Relaxed structures: Fd-3m Ge(111) on C2/c PrNbO4(110)

5 cells of Ge(111) on 2 of PrNbO4(110), with [1-21] along [1-10]; the film is strained by −1.1% and −4.4% in the plane and +1.6% along its normal. The learned potential PET-MAD placed the film on the substrate, for up to three pairs of terminations. DFT then relaxed up to 6 Å on each side of the interface, with the rest of the substrate held and the rest of the film rigid, and the same atoms of each slab alone.

The interface (Ge70H5Nb16O64Pr16), relaxed in r2SCAN+rVV10:
171
Lattice="-2.4116 6.3138 0 -7.9684 -6.3138 0 0 0 57.6" pbc="T T F"
O -8.955 0.03 7.084
O -3.765 0.03 7.084
Pr -5.318 -1.85 7.402
Pr -2.539 4.464 7.402
O -6.863 2.287 7.716
O -1.673 2.287 7.716
O -6.98 -3.404 8.032
O -4.202 2.909 8.032
Nb -8 0.923 8.359
Nb -2.81 0.923 8.359
O -6.666 -0.412 8.668
O -1.476 -0.411 8.668
O -9.336 -1.862 9.319
O -4.146 -1.862 9.319
Nb -8.12 -3.302 9.533
Nb -5.341 3.012 9.533
O -6.667 -5.233 9.946
O -3.889 1.081 9.946
O -6.432 1.767 10.47
O -1.242 1.767 10.47
O -6.967 -2.574 10.788
O -4.188 3.74 10.788
Pr -5.576 -0.496 10.883
Pr -2.798 5.818 10.883
Pr -5.754 -4.177 12.188
Pr -2.976 2.137 12.188
O -9.544 -2.135 12.251
O -4.354 -2.135 12.251
O -7.241 -0.14 12.674
O -2.051 -0.14 12.674
O -7.425 -5.781 12.998
O -4.646 0.533 12.998
Nb -8.349 -1.462 13.495
Nb -3.159 -1.462 13.495
O -7.154 -2.854 13.745
O -4.376 3.46 13.745
O -6.949 2.107 14.294
O -1.759 2.108 14.294
Nb -5.754 0.715 14.543
Nb -0.564 0.715 14.543
O -9.457 -1.279 15.041
O -4.267 -1.279 15.041
O -6.862 -0.607 15.365
O -1.672 -0.607 15.365
O -7.338 -4.925 15.787
O -4.559 1.389 15.787
Pr -5.937 -2.883 15.851
Pr -3.159 3.43 15.851
Pr -8.533 -0.239 17.124
Pr -3.342 -0.239 17.124
O -7.132 1.803 17.187
O -1.942 1.803 17.187
O -7.608 -2.516 17.609
O -4.83 3.798 17.609
O -5.013 -1.843 17.933
O -2.235 4.471 17.933
Nb -8.716 -3.838 18.431
Nb -5.937 2.476 18.431
O -7.521 -5.23 18.68
O -4.743 1.084 18.68
O -7.316 -0.269 19.229
O -2.126 -0.269 19.229
Nb -6.121 -1.661 19.479
Nb -3.342 4.653 19.479
O -4.634 -3.656 19.976
O -1.855 2.658 19.976
O -7.229 -2.983 20.3
O -4.45 3.331 20.3
O -4.908 -1.002 20.694
Pr -8.722 1.042 20.795
Pr -3.53 1.068 20.776
O -2.192 5.302 20.791
Pr -3.725 -2.644 22.035
Pr -8.86 -2.65 22.12
O -7.532 -0.627 22.086
O -2.378 -0.605 22.12
O -5.387 1.397 22.222
O -8.044 -4.976 22.611
O -5.47 -4.155 22.852
O -2.732 2.245 22.956
Nb -1.126 -0.029 23.346
Nb -6.301 0.139 23.252
O -5.148 -1.282 23.521
O -2.211 5.03 23.789
O -4.802 3.698 24.235
O -7.754 -2.86 24.342
Nb -6.346 -4.145 24.563
Nb -3.561 2.344 24.634
O -7.547 0.36 24.688
O -2.103 0.427 24.844
O -4.749 0.97 24.894
Pr -3.871 -1.25 25.508
O -5.252 -3.208 25.565
Pr -8.82 -1.31 25.727
O -7.249 -5.293 26.022
O -2.594 3.208 26.148
Ge -6.448 -1.296 27.74
Ge -5.899 2.519 27.701
Ge -7.226 -5.135 27.879
Ge -2.457 3.462 28.037
Ge -3.02 -0.056 28.059
Ge -8.016 -2.962 28.673
Ge -0.777 -0.561 28.71
Ge -7.34 0.79 28.678
Ge -4.399 -1.862 28.939
Ge -3.963 1.896 29.031
Ge -8.097 -3.071 31.167
Ge -7.475 0.74 31.154
Ge -3.117 5.745 31.189
Ge -4.446 -1.807 31.333
Ge -3.787 1.992 31.405
Ge -5.905 -3.524 32.119
Ge -8.891 -0.974 32.096
Ge -5.3 0.294 32.139
Ge -1.542 1.526 32.105
Ge -4.622 4.112 32.141
Ge -5.888 -3.507 34.562
Ge -8.929 -0.981 34.562
Ge -5.259 0.281 34.562
Ge -1.589 1.544 34.562
Ge -4.63 4.07 34.562
Ge -7.341 -5.202 35.432
Ge -6.712 -1.413 35.432
Ge -3.042 -0.151 35.432
Ge -6.083 2.375 35.432
Ge -2.413 3.638 35.432
Ge -7.321 -5.191 37.881
Ge -6.692 -1.402 37.881
Ge -3.022 -0.14 37.881
Ge -6.063 2.386 37.881
Ge -2.393 3.649 37.881
Ge -8.145 -3.097 38.75
Ge -4.475 -1.835 38.75
Ge -0.805 -0.572 38.75
Ge -7.516 0.691 38.75
Ge -3.846 1.954 38.75
Ge -8.125 -3.086 41.2
Ge -4.455 -1.823 41.2
Ge -0.785 -0.561 41.2
Ge -7.496 0.702 41.2
Ge -3.826 1.965 41.2
Ge -5.908 -3.518 42.069
Ge -8.949 -0.993 42.069
Ge -5.279 0.27 42.069
Ge -1.609 1.533 42.069
Ge -4.65 4.058 42.069
Ge -5.904 -3.521 44.516
Ge -8.945 -0.996 44.516
Ge -5.275 0.267 44.516
Ge -1.605 1.53 44.516
Ge -4.646 4.055 44.516
Ge -7.359 -5.217 45.385
Ge -6.73 -1.429 45.385
Ge -3.06 -0.166 45.385
Ge -6.101 2.36 45.385
Ge -2.431 3.623 45.385
Ge -7.348 -5.21 47.827
Ge -6.719 -1.421 47.827
Ge -3.049 -0.159 47.827
Ge -6.09 2.367 47.827
Ge -2.42 3.63 47.827
Ge -8.174 -3.118 48.657
Ge -4.504 -1.856 48.657
Ge -0.835 -0.593 48.657
Ge -7.545 0.67 48.657
Ge -3.875 1.933 48.657
H -8.173 -3.12 50.196
H -4.504 -1.858 50.196
H -0.834 -0.595 50.196
H -7.544 0.668 50.196
H -3.875 1.931 50.196

The strained slab of Fd-3m Ge(111) alone (Ge70H5), relaxed in r2SCAN+rVV10:
75
Lattice="-2.4116 6.3138 0 -7.9684 -6.3138 0 0 0 35.84" pbc="T T F"
Ge -6.678 -1.576 6.581
Ge -6.04 2.206 6.583
Ge -2.359 3.427 6.573
Ge -7.269 -5.307 7.623
Ge -3.074 -0.299 7.628
Ge -8.184 -3.078 7.818
Ge -4.586 -2.152 7.797
Ge -7.32 0.497 7.811
Ge -3.9 1.965 7.822
Ge -3.144 5.398 7.883
Ge -8.111 -3.305 10.287
Ge -4.455 -2.029 10.275
Ge -7.488 0.502 10.285
Ge -3.816 1.746 10.288
Ge -3.187 5.526 10.365
Ge -5.907 -3.732 11.19
Ge -8.92 -1.2 11.194
Ge -5.271 0.059 11.187
Ge -1.607 1.327 11.191
Ge -4.671 3.832 11.194
Ge -5.912 -3.733 13.633
Ge -8.953 -1.208 13.633
Ge -5.283 0.055 13.633
Ge -1.614 1.318 13.633
Ge -4.654 3.843 13.633
Ge -7.365 -5.428 14.502
Ge -6.736 -1.64 14.502
Ge -3.066 -0.377 14.502
Ge -6.107 2.149 14.502
Ge -2.437 3.411 14.502
Ge -7.345 -5.417 16.951
Ge -6.716 -1.629 16.951
Ge -3.047 -0.366 16.951
Ge -6.087 2.16 16.951
Ge -2.417 3.422 16.951
Ge -8.169 -3.323 17.821
Ge -4.499 -2.061 17.821
Ge -7.54 0.465 17.821
Ge -3.87 1.728 17.821
Ge -3.241 5.516 17.821
Ge -8.149 -3.312 20.27
Ge -4.479 -2.05 20.27
Ge -7.52 0.476 20.27
Ge -3.85 1.739 20.27
Ge -3.221 5.527 20.27
Ge -5.932 -3.744 21.139
Ge -8.973 -1.219 21.139
Ge -5.303 0.044 21.139
Ge -1.634 1.307 21.139
Ge -4.674 3.832 21.139
Ge -5.928 -3.748 23.586
Ge -8.969 -1.222 23.586
Ge -5.299 0.041 23.586
Ge -1.63 1.303 23.586
Ge -4.67 3.829 23.586
Ge -7.383 -5.443 24.455
Ge -6.754 -1.655 24.455
Ge -3.084 -0.392 24.455
Ge -6.125 2.134 24.455
Ge -2.455 3.396 24.455
Ge -7.372 -5.436 26.897
Ge -6.743 -1.648 26.897
Ge -3.074 -0.385 26.897
Ge -6.114 2.141 26.897
Ge -2.445 3.404 26.897
Ge -8.198 -3.345 27.727
Ge -4.529 -2.082 27.727
Ge -7.569 0.444 27.727
Ge -3.9 1.706 27.727
Ge -3.271 5.495 27.727
H -8.198 -3.347 29.267
H -4.528 -2.084 29.267
H -7.569 0.442 29.267
H -3.899 1.704 29.267
H -3.27 5.493 29.267
